Relaxed crystal structures

Mg2Ga2O5 (P-3m1), relaxed in r2SCAN:
{"group": "P-3m1", "cell": {"a": 3.071, "c": 11.883}, "sites": [["Mg", "2d", "1/3", "2/3", 0.1016], ["Ga", "2d", "1/3", "2/3", 0.6579], ["O", "1a", 0, 0, 0], ["O", "2d", "1/3", "2/3", 0.3965], ["O", "2d", "1/3", "2/3", 0.8073]]}

Mg2Ga2O5 (C2/m), relaxed in r2SCAN:
{"group": "C2/m", "cell": {"a": 10.199, "b": 5.862, "c": 24.142, "beta": 97.99}, "sites": [["Ga", "2b", 0, 0.5, 0], ["Ga", "4i", 0.0204, 0, 0.0752], ["Ga", "4i", 0.3848, 0, 0.1245], ["Ga", "4i", 0.7024, 0, 0.0999], ["Ga", "4i", 0.4076, 0.5, 0.1986], ["Ga", "4i", 0.1012, 0, 0.3], ["Ga", "4i", 0.7945, 0.5, 0.4015], ["Ga", "4i", 0.8173, 0, 0.4739], ["Ga", "2d", 0, 0.5, 0.5], ["Mg", "4e", 0.25, 0.25, 0], ["Mg", "8j", 0.6533, 0.2559, 0.1987], ["Mg", "4i", 0.101, 0.5, 0.3], ["Mg", "8j", 0.3512, 0.2499, 0.3], ["Mg", "8j", 0.0493, 0.2438, 0.4013], ["O", "4i", 0.3555, 0, 0.0464], ["O", "4i", 0.3396, 0.5, 0.0503], ["O", "8j", 0.1013, 0.2646, 0.0495], ["O", "4i", 0.05, 0, 0.1525], ["O", "4i", 0.5656, 0, 0.1492], ["O", "8j", 0.3039, 0.2659, 0.1502], ["O", "4i", 0.7552, 0, 0.2483], ["O", "4i", 0.2424, 0, 0.2532], ["O", "8j", 0.5046, 0.2667, 0.2508], ["O", "4i", 0.4472, 0, 0.3516], ["O", "4i", 0.96, 0, 0.3469], ["O", "8j", 0.1977, 0.2333, 0.3492], ["O", "4i", 0.1527, 0, 0.4481], ["O", "4i", 0.6364, 0, 0.4504], ["O", "8j", 0.8986, 0.2662, 0.4494]]}

Mg2Ga2O5 (P2/m), relaxed in r2SCAN:
{"group": "P2/m", "cell": {"a": 5.893, "b": 14.655, "c": 8.283, "beta": 90.05}, "sites": [["Ga", "1a", 0, 0, 0], ["Ga", "1d", 0.5, 0, 0], ["Ga", "2m", 0.7564, 0, 0.3672], ["Ga", "4o", 0.7469, 0.1999, 0.1276], ["Ga", "2k", 0, 0.195, 0.5], ["Ga", "4o", 0.2516, 0.2966, 0.2405], ["Ga", "2n", 0.7512, 0.5, 0.2491], ["Mg", "4o", 0.2529, 0.0985, 0.2515], ["Mg", "2l", 0.5, 0.1957, 0.5], ["Mg", "2i", 0, 0.3956, 0], ["Mg", "2j", 0.5, 0.3952, 0], ["Mg", "2k", 0, 0.3944, 0.5], ["Mg", "2l", 0.5, 0.3934, 0.5], ["Mg", "2n", 0.25, 0.5, 0.2511], ["O", "2m", 0.0113, 0, 0.2354], ["O", "2m", 0.4955, 0, 0.2385], ["O", "4o", 0.7501, 0.0933, 0.9985], ["O", "4o", 0.7581, 0.1038, 0.5002], ["O", "4o", 0.0079, 0.2021, 0.2583], ["O", "4o", 0.4869, 0.2024, 0.2518], ["O", "4o", 0.7517, 0.3012, 0.9901], ["O", "4o", 0.2434, 0.2957, 0.4747], ["O", "4o", 1.0095, 0.4049, 0.2488], ["O", "4o", 0.489, 0.4042, 0.2499], ["O", "2n", 0.7489, 0.5, 0.0133], ["O", "2n", 0.7494, 0.5, 0.4852]]}

Mg2Ga2O5 (Pmma), relaxed in r2SCAN:
{"group": "Pmma", "cell": {"a": 5.931, "b": 5.863, "c": 20.597}, "sites": [["Ga", "2a", 0, 0, 0], ["Ga", "2f", 0.25, 0.5, 0.9462], ["Ga", "2e", 0.25, 0, 0.8555], ["Ga", "2e", 0.25, 0, 0.2509], ["Ga", "4j", 0.0034, 0.5, 0.1999], ["Ga", "4k", 0.25, 0.2477, 0.7027], ["Mg", "4k", 0.25, 0.2509, 0.0993], ["Mg", "4i", 0.0152, 0, 0.3982], ["Mg", "4j", 0.0181, 0.5, 0.394], ["Mg", "4k", 0.25, 0.2529, 0.5006], ["O", "4k", 0.25, 0.2352, -0.0004], ["O", "4i", 0.0105, 0, 0.0946], ["O", "4j", 0.0088, 0.5, 0.1046], ["O", "4k", 0.25, 0.2617, 0.8017], ["O", "4k", 0.25, 0.2666, 0.1989], ["O", "4i", 0.9785, 0, 0.2964], ["O", "4j", 0.9673, 0.5, 0.2922], ["O", "4k", 0.25, 0.2494, 0.4014], ["O", "4k", 0.25, 0.2494, 0.6071], ["O", "2c", 0, 0, 0.5], ["O", "2d", 0, 0.5, 0.5]]}

Mg2Ga2O5 (C2/m), relaxed in r2SCAN:
{"group": "C2/m", "cell": {"a": 10.164, "b": 29.387, "c": 5.867, "beta": 125.47}, "sites": [["Ga", "4i", 0.383, 0, 0.6338], ["Ga", "8j", 0.1203, 0.0997, 0.3682], ["Ga", "8j", 0.249, 0.0501, -0.0007], ["Ga", "8j", 0.2408, 0.1504, 0.9854], ["Ga", "4h", 0, 0.6976, 0.5], ["Mg", "2a", 0, 0, 0], ["Mg", "2c", 0, 0, 0.5], ["Mg", "4h", 0, 0.599, 0.5], ["Mg", "4g", 0, 0.5992, 0], ["Mg", "4g", 0, 0.1983, 0], ["Mg", "4h", 0, 0.1985, 0.5], ["Mg", "4g", 0, 0.6978, 0], ["Mg", "4e", 0.25, 0.25, 0], ["Mg", "4f", 0.25, 0.25, 0.5], ["O", "4i", 0.2499, 0, 0.2354], ["O", "4i", 0.2497, 0, 0.7646], ["O", "8j", 0.9884, 0.0483, 0.2386], ["O", "8j", 0.5119, 0.0518, 0.7624], ["O", "8j", 0.2501, 0.0995, 0.2343], ["O", "8j", 0.2513, 0.0996, 0.7648], ["O", "8j", 0.9916, 0.1515, 0.2397], ["O", "8j", 0.4776, 0.1503, 0.2349], ["O", "8j", 0.2565, 0.2006, 0.2448], ["O", "8j", 0.2478, 0.2005, 0.7648], ["O", "8j", 0.495, 0.2483, 0.7411]]}

Mg2Ga2O5 (Pbam), relaxed in r2SCAN:
{"group": "Pbam", "cell": {"a": 9.586, "b": 12.476, "c": 2.859}, "sites": [["Mg", "2a", 0, 0, 0], ["Mg", "2d", 0, 0.5, 0.5], ["Ga", "4g", 0.9855, 0.286, 0], ["Ga", "4h", 0.2291, 0.1154, 0.5], ["Mg", "4g", 0.2592, 0.3741, 0], ["O", "4h", 0.8527, 0.029, 0.5], ["O", "4g", 0.3694, 0.0698, 0], ["O", "4h", 0.3501, 0.2524, 0.5], ["O", "4g", 0.1008, 0.1574, 0], ["O", "4h", 0.0974, 0.3565, 0.5]]}

Mg2Ga2O5 (P-1), relaxed in r2SCAN:
{"group": "P-1", "cell": {"a": 5.885, "b": 7.736, "c": 8.324, "alpha": 74.45, "beta": 90.08, "gamma": 78.88}, "sites": [["Ga", "2i", 0.7535, -0.0016, 0.3769], ["Ga", "2i", 0.1999, 0.2, 0.2106], ["Ga", "2i", 0.695, 0.2035, 0.689], ["Ga", "2i", 0.9029, 0.3902, 0.8976], ["Mg", "1a", 0, 0, 0], ["Mg", "1d", 0.5, 0, 0], ["Mg", "2i", 0.4007, 0.4028, 0.8969], ["Mg", "2i", 0.8964, 0.4046, 0.4019], ["Mg", "2i", 0.4027, 0.3907, 0.4038], ["O", "2i", 0.0158, 0.0006, 0.2495], ["O", "2i", 0.4868, 0.0015, 0.2476], ["O", "2i", 0.7013, 0.2052, 0.4561], ["O", "2i", 0.1959, 0.2068, 0.4392], ["O", "2i", 0.1918, 0.2026, 0.9736], ["O", "2i", 0.7058, 0.2014, 0.9281], ["O", "2i", 0.9171, 0.4112, 0.1473], ["O", "2i", 0.3726, 0.4126, 0.1439], ["O", "2i", 0.8875, 0.402, 0.6531], ["O", "2i", 0.4158, 0.4033, 0.6502]]}

Mg2Ga2O5 (C2), relaxed in r2SCAN:
{"group": "C2", "cell": {"a": 10.174, "b": 5.88, "c": 24.125, "beta": 97.87}, "sites": [["Ga", "2a", 0, 0.5, 0], ["Ga", "4c", 0.0228, -0.0016, 0.0752], ["Ga", "4c", 0.3757, 0.0084, 0.1244], ["Ga", "4c", 0.7031, -0.0003, 0.0999], ["Ga", "4c", 0.6483, 0.2596, 0.1986], ["Ga", "4c", 0.1012, 0.0041, 0.3], ["Ga", "4c", 0.0548, 0.7596, 0.4014], ["Ga", "4c", 0.8284, 0.0062, 0.474], ["Ga", "2b", 0, 0.4982, 0.5], ["Mg", "4c", 0.2498, 0.2509, 0], ["Mg", "4c", 0.403, 0.5049, 0.1986], ["Mg", "4c", 0.6479, 0.7491, 0.1986], ["Mg", "4c", 0.1012, 0.4979, 0.2999], ["Mg", "4c", 0.351, 0.2488, 0.2995], ["Mg", "4c", 0.3518, 0.7491, 0.3006], ["Mg", "4c", 0.7989, 0.5046, 0.4013], ["Mg", "4c", 0.0547, 0.2494, 0.4013], ["O", "4c", 0.3543, 0.0007, 0.0464], ["O", "4c", 0.3414, 0.5018, 0.0505], ["O", "4c", 0.1004, 0.2669, 0.0498], ["O", "4c", 0.1012, 0.7332, 0.0492], ["O", "4c", 0.0539, -0.003, 0.1525], ["O", "4c", 0.5608, 0.0111, 0.1506], ["O", "4c", 0.2953, 0.2673, 0.1489], ["O", "4c", 0.2924, 0.7448, 0.1499], ["O", "4c", 0.7492, 0.0068, 0.2484], ["O", "4c", 0.2418, -0.0079, 0.251], ["O", "4c", 0.5105, 0.2637, 0.2508], ["O", "4c", 0.5058, 0.7359, 0.2532], ["O", "4c", 0.4536, 0.0065, 0.3515], ["O", "4c", 0.9607, -0.0078, 0.3491], ["O", "4c", 0.1967, 0.236, 0.3468], ["O", "4c", 0.192, 0.7637, 0.3493], ["O", "4c", 0.1483, -0.0028, 0.4481], ["O", "4c", 0.6426, 0.0116, 0.4496], ["O", "4c", 0.9061, 0.2688, 0.4506], ["O", "4c", 0.9101, 0.7421, 0.4492]]}

Mg2Ga2O5 (P2), relaxed in r2SCAN:
{"group": "P2", "cell": {"a": 5.912, "b": 5.871, "c": 20.667, "beta": 90.14}, "sites": [["Ga", "1a", 0, 0, 0], ["Ga", "1c", 0.5, -0.0001, 0], ["Ga", "2e", 0.7473, 0.5013, 0.0521], ["Ga", "2e", 0.7556, 0.0116, 0.1485], ["Ga", "2e", 0.242, 0.0022, 0.2503], ["Ga", "2e", 0.2521, 0.2574, 0.1009], ["Ga", "2e", 0.0018, 0.5114, 0.2017], ["Ga", "2e", 0.7442, 0.2591, 0.2979], ["Ga", "2e", 0.7438, 0.7583, 0.2981], ["Mg", "2e", 0.2512, 0.7542, 0.1002], ["Mg", "2e", 0.4961, 0.5097, 0.2011], ["Mg", "2e", 0.0134, 0.0088, 0.3983], ["Mg", "2e", 0.4837, 0.0089, 0.3983], ["Mg", "2e", 0.0173, 0.5087, 0.3944], ["Mg", "2e", 0.4814, 0.5086, 0.3942], ["Mg", "2e", 0.25, 0.2611, 0.5005], ["Mg", "2e", 0.25, 0.7563, 0.5005], ["O", "2e", 0.2498, 0.2372, 0.0027], ["O", "2e", 0.2499, 0.7717, -0.001], ["O", "2e", 0.015, 0.0135, 0.0934], ["O", "2e", 0.4892, 0.0131, 0.0945], ["O", "2e", 0.0136, 0.4982, 0.1005], ["O", "2e", 0.4819, 0.4977, 0.0985], ["O", "2e", 0.7564, 0.2723, 0.1974], ["O", "2e", 0.7552, 0.7464, 0.1958], ["O", "2e", 0.2406, 0.2655, 0.1941], ["O", "2e", 0.2395, 0.7442, 0.1965], ["O", "2e", 0.973, 0.0084, 0.2963], ["O", "2e", 0.5164, 0.0085, 0.2947], ["O", "2e", 0.9686, 0.5086, 0.2925], ["O", "2e", 0.5326, 0.5088, 0.2955], ["O", "2e", 0.2489, 0.2577, 0.4017], ["O", "2e", 0.2489, 0.7598, 0.4016], ["O", "2e", 0.7499, 0.2562, 0.3932], ["O", "2e", 0.7499, 0.7611, 0.3933], ["O", "1b", 0, 0.0087, 0.5], ["O", "1b", 0, 0.5088, 0.5], ["O", "1d", 0.5, 0.0087, 0.5], ["O", "1d", 0.5, 0.5087, 0.5]]}

Mg2Ga2O5 (C2/m), relaxed in r2SCAN:
{"group": "C2/m", "cell": {"a": 10.141, "b": 5.929, "c": 23.885, "beta": 97.64}, "sites": [["Mg", "2b", 0, 0.5, 0], ["Ga", "4i", 0.0284, 0, 0.0712], ["Ga", "4i", 0.3664, 0, 0.1292], ["Mg", "4i", 0.6972, 0, 0.1], ["Mg", "4i", 0.3985, 0.5, 0.1985], ["Mg", "4i", 0.0988, 0, 0.3001], ["Mg", "4i", 0.7987, 0.5, 0.4017], ["Ga", "4i", 0.8302, 0, 0.4688], ["Mg", "2d", 0, 0.5, 0.5], ["Ga", "4e", 0.25, 0.25, 0], ["Ga", "8j", 0.6417, 0.2564, 0.1987], ["Mg", "4i", 0.0988, 0.5, 0.3002], ["Mg", "8j", 0.3489, 0.2497, 0.3001], ["Ga", "8j", 0.0561, 0.2428, 0.4017], ["O", "4i", 0.3432, 0, 0.048], ["O", "4i", 0.3426, 0.5, 0.047], ["O", "8j", 0.1062, 0.2594, 0.0471], ["O", "4i", 0.0502, 0, 0.151], ["O", "4i", 0.5528, 0, 0.1532], ["O", "8j", 0.2874, 0.2594, 0.1527], ["O", "4i", 0.7459, 0, 0.2491], ["O", "4i", 0.2394, 0, 0.2486], ["O", "8j", 0.5061, 0.2602, 0.2498], ["O", "4i", 0.4515, 0, 0.3509], ["O", "4i", 0.9582, 0, 0.3517], ["O", "8j", 0.1916, 0.2399, 0.3504], ["O", "4i", 0.1475, 0, 0.4501], ["O", "4i", 0.6441, 0, 0.4466], ["O", "8j", 0.9099, 0.2602, 0.447]]}

Mg2Ga2O5 (P21/m), relaxed in r2SCAN:
{"group": "P2_1/m", "cell": {"a": 14.732, "b": 5.853, "c": 10.173, "beta": 125.15}, "sites": [["Ga", "2e", -0.0063, 0.75, 0.2391], ["Ga", "2e", 0.1979, 0.75, 0.2488], ["Ga", "2e", 0.4105, 0.75, 0.274], ["Ga", "2e", 0.6053, 0.75, 0.2574], ["Ga", "2e", 0.7992, 0.75, 0.2482], ["Ga", "2e", 0.0425, 0.25, 0.1181], ["Ga", "2e", 0.3465, 0.25, 0.3758], ["Ga", "2e", 0.5608, 0.25, 0.3781], ["Mg", "2e", 0.7983, 0.25, 0.2468], ["Mg", "4f", 0.2028, 0.004, 0.0058], ["Mg", "4f", 0.4035, 0.0041, 0.0041], ["Mg", "4f", 0.197, 0.0053, 0.4963], ["Mg", "2c", 0, 0, 0.5], ["O", "2e", 0.1008, 0.25, 0.9965], ["O", "2e", 0.1111, 0.75, 0.0148], ["O", "2e", 0.3058, 0.75, 0.0118], ["O", "2e", 0.2961, 0.25, 0.9884], ["O", "2e", 0.5097, 0.75, 0.0254], ["O", "2e", 0.5004, 0.75, 0.5049], ["O", "2e", 0.2865, 0.75, 0.4845], ["O", "2e", 0.298, 0.25, 0.5068], ["O", "2e", 0.8948, 0.75, 0.484], ["O", "2e", 0.904, 0.25, 0.5084], ["O", "4f", 0.0973, 0.9838, 0.2487], ["O", "4f", 0.3013, 0.9801, 0.2526], ["O", "4f", 0.5027, 0.9818, 0.2551], ["O", "4f", 0.7048, 0.9861, 0.2522], ["O", "4f", 0.8959, 0.9831, 0.2462]]}

Mg2Ga2O5 (P-1), relaxed in r2SCAN:
{"group": "P-1", "cell": {"a": 5.81, "b": 5.973, "c": 10.681, "alpha": 97.94, "beta": 97.7, "gamma": 90}, "sites": [["Mg", "2i", 0.0937, 0.3494, 0.394], ["Mg", "2i", 0.2949, 0.5437, 0.1784], ["Mg", "2i", 0.3952, 0.6484, 0.605], ["Mg", "2i", 0.3987, 0.1522, 0.6057], ["Ga", "2i", 0.0914, 0.8456, 0.3954], ["Ga", "2i", 0.2216, 0.7254, 0.8925], ["Ga", "2i", 0.2275, 0.2212, 0.8931], ["Ga", "2i", 0.2975, 0.0481, 0.1822], ["O", "2i", 0.0645, 0.8118, 0.2084], ["O", "2i", 0.0708, 0.2895, 0.2019], ["O", "2i", 0.1442, 0.3901, 0.5935], ["O", "2i", 0.1445, 0.9021, 0.5847], ["O", "2i", 0.2449, 0.4969, 0.9887], ["O", "2i", 0.2469, 0.9991, 0.9976], ["O", "2i", 0.3433, 0.0917, 0.394], ["O", "2i", 0.3455, 0.6066, 0.401], ["O", "2i", 0.4665, 0.7085, 0.7968], ["O", "2i", 0.4729, 0.1892, 0.7992]]}
